Relaxed structures: Pnma PtSi(100) on P213 CoSi(111)

3 cells of PtSi(100) on 2 of CoSi(111), with [001] along [10-1]; the film is strained by +4.3% and −0.9% in the plane and −1.5% along its normal. The learned potential PET-MAD placed the film on the substrate, for up to three pairs of terminations. DFT then relaxed up to 6 Å on each side of the interface, with the rest of the substrate held and the rest of the film rigid, and the same atoms of each slab alone.

The strained slab of Pnma PtSi(100) alone (30 Pt and 30 Si atoms), relaxed in r2SCAN+rVV10:
60
Lattice="6.1884 0 0 0 10.7187 0 0 0 25.92" pbc="T T F"
Si 3.233 1.64 6.515
Si 3.234 5.213 6.515
Si 3.233 8.786 6.515
Pt 4.582 3.426 7.359
Pt 4.582 6.999 7.359
Pt 4.582 10.572 7.359
Pt 1.036 1.64 7.523
Pt 1.036 5.213 7.523
Pt 1.036 8.786 7.523
Si 2.303 3.426 8.361
Si 2.303 7 8.361
Si 2.303 10.572 8.361
Si 5.332 1.643 9.057
Si 5.332 5.216 9.056
Si 5.332 8.789 9.057
Pt 3.912 3.432 10.192
Pt 3.912 7.005 10.192
Pt 3.912 10.578 10.192
Pt 1.497 1.65 10.298
Pt 1.497 5.223 10.298
Pt 1.497 8.796 10.298
Si 0.094 3.437 11.143
Si 0.094 7.01 11.143
Si 0.094 10.582 11.143
Si 3.249 1.643 11.949
Si 3.249 5.216 11.949
Si 3.249 8.789 11.949
Pt 4.639 3.442 12.938
Pt 4.639 7.015 12.938
Pt 4.639 10.588 12.938
Pt 0.894 1.65 12.984
Pt 0.894 5.223 12.984
Pt 0.894 8.796 12.984
Si 2.282 3.444 13.969
Si 2.282 7.017 13.969
Si 2.282 10.59 13.969
Si 5.423 1.655 14.769
Si 5.423 5.228 14.769
Si 5.423 8.8 14.769
Pt 4.022 3.445 15.645
Pt 4.022 7.018 15.645
Pt 4.022 10.591 15.645
Pt 1.575 1.661 15.727
Pt 1.575 5.234 15.727
Pt 1.575 8.807 15.727
Si 0.173 3.445 16.847
Si 0.173 7.018 16.847
Si 0.173 10.591 16.847
Si 3.231 1.651 17.563
Si 3.231 5.223 17.563
Si 3.231 8.796 17.563
Pt 4.516 3.437 18.428
Pt 4.516 7.01 18.428
Pt 4.516 10.583 18.428
Pt 0.935 1.651 18.533
Pt 0.935 5.224 18.533
Pt 0.935 8.797 18.533
Si 2.279 3.439 19.369
Si 2.279 7.012 19.369
Si 2.279 10.585 19.369

The interface (40 Co, 30 Pt and 70 Si atoms), relaxed in r2SCAN+rVV10:
140
Lattice="6.1884 0 0 0 10.7187 0 0 0 40.32" pbc="T T F"
Si 3.09 1.792 7.32
Si 6.184 7.152 7.32
Co 0.002 3.572 7.792
Co 3.096 8.932 7.792
Si 5.623 1.494 8.273
Si 2.087 4.126 8.269
Si 4.672 5.104 8.273
Si 2.529 6.853 8.273
Si 5.181 9.485 8.269
Si 1.578 10.464 8.273
Co 3.781 0.431 9.072
Co 1.577 1.873 9.073
Co 3.927 3.06 9.072
Co 0.687 5.79 9.072
Co 4.671 7.232 9.073
Co 0.833 8.42 9.072
Si 0 3.574 9.918
Si 3.095 8.933 9.918
Co 0.002 0 10.142
Co 3.096 5.359 10.142
Si 2.127 0.552 10.839
Si 4.649 1.566 10.838
Si 2.508 3.244 10.838
Si 5.221 5.911 10.839
Si 1.555 6.926 10.838
Si 5.602 8.603 10.838
Co 0.651 2.162 11.611
Co 4.641 3.713 11.61
Co 0.895 4.842 11.61
Co 3.745 7.521 11.611
Co 1.546 9.072 11.61
Co 3.99 10.201 11.61
Si 0 0 12.412
Si 3.094 5.36 12.412
Co 3.094 1.786 12.646
Co 0 7.146 12.646
Si 5.221 2.345 13.357
Si 1.547 3.349 13.357
Si 5.609 5.025 13.357
Si 2.127 7.704 13.357
Si 4.641 8.708 13.357
Si 2.514 10.384 13.357
Co 4.636 0.155 14.125
Co 0.905 1.265 14.13
Co 3.732 3.938 14.122
Co 1.54 5.512 14.122
Co 3.999 6.627 14.121
Co 0.646 9.303 14.125
Si 0.002 7.148 14.941
Si 3.08 1.784 14.95
Co 6.18 3.569 15.175
Co 3.098 8.936 15.179
Si 5.6 1.46 15.881
Si 2.106 4.125 15.882
Si 4.626 5.132 15.864
Si 2.503 6.811 15.869
Si 5.228 9.493 15.86
Si 1.56 10.503 15.884
Co 4.635 7.304 16.641
Co 0.927 8.42 16.648
Co 3.741 0.372 16.661
Co 1.54 1.931 16.694
Co 3.962 3.041 16.654
Co 0.624 5.738 16.652
Si 6.153 3.563 17.456
Si 3.109 8.931 17.483
Co 3.064 5.346 17.624
Co 0.003 0.024 17.685
Si 5.584 8.684 18.305
Si 4.652 1.562 18.423
Si 5.096 5.817 18.36
Si 1.71 6.886 18.425
Si 2.084 0.516 18.476
Si 2.443 3.35 18.474
Co 4.549 3.673 19.107
Co 0.788 4.925 19.114
Co 3.966 10.271 19.142
Co 0.654 2.149 19.182
Co 3.916 7.522 19.185
Co 1.516 8.982 19.168
Si 6.171 10.635 20
Si 6.137 7.293 20.239
Si 6.088 3.633 20.705
Pt 4.785 1.676 21.041
Pt 2.328 3.587 21.075
Pt 4.726 5.526 21.127
Pt 2.235 10.652 21.147
Pt 2.237 7.308 21.19
Pt 4.679 9.013 21.284
Si 0.989 1.769 22.066
Si 1.008 5.451 22.108
Si 0.846 9.001 22.142
Si 4.03 3.64 22.79
Si 4.033 0.105 22.854
Si 4.031 7.182 22.86
Pt 5.459 1.89 23.829
Pt 1.688 0.089 23.908
Pt 1.706 3.66 23.893
Pt 5.468 5.413 23.877
Pt 1.697 7.215 23.937
Pt 5.421 9.004 23.942
Si 3.087 1.875 24.891
Si 3.09 5.417 24.894
Si 3.054 9.014 24.912
Si 6.162 0.06 25.637
Si 6.162 3.633 25.637
Si 6.162 7.206 25.637
Pt 4.772 1.859 26.625
Pt 4.772 5.432 26.625
Pt 4.772 9.005 26.625
Pt 2.329 0.067 26.672
Pt 2.329 3.64 26.672
Pt 2.329 7.213 26.672
Si 0.941 1.861 27.656
Si 0.941 5.434 27.656
Si 0.941 9.007 27.656
Si 3.988 0.071 28.457
Si 3.988 3.644 28.457
Si 3.988 7.217 28.457
Pt 5.389 1.862 29.333
Pt 5.389 5.434 29.333
Pt 5.389 9.007 29.333
Pt 1.648 0.078 29.414
Pt 1.648 3.651 29.414
Pt 1.648 7.223 29.414
Si 3.049 1.862 30.535
Si 3.049 5.435 30.535
Si 3.049 9.008 30.535
Si 6.18 0.067 31.25
Si 6.18 3.64 31.25
Si 6.18 7.213 31.25
Pt 4.895 1.854 32.115
Pt 4.895 5.427 32.115
Pt 4.895 8.999 32.115
Pt 2.287 0.068 32.221
Pt 2.287 3.641 32.221
Pt 2.287 7.213 32.221
Si 0.944 1.856 33.057
Si 0.944 5.429 33.057
Si 0.944 9.002 33.057
